Relaxed crystal structures

Fe7Al (P4/mmm), relaxed in r2SCAN:
{"group": "P4/mmm", "cell": {"a": 4.076, "c": 5.73}, "sites": [["Al", "1a", 0, 0, 0], ["Fe", "1b", 0, 0, 0.5], ["Fe", "1c", 0.5, 0.5, 0], ["Fe", "1d", 0.5, 0.5, 0.5], ["Fe", "4i", 0, 0.5, 0.2575]]}

FeNi8 (C2/m), relaxed in r2SCAN:
{"group": "C2/m", "cell": {"a": 7.804, "b": 3.492, "c": 7.41, "beta": 108.34}, "sites": [["Fe", "2a", 0, 0, 0], ["Ni", "4i", 0.334, 0, 0.1127], ["Ni", "4i", 0.6668, 0, 0.2238], ["Ni", "4i", 0.0007, 0, 0.3329], ["Ni", "4i", 0.335, 0, 0.4465]]}
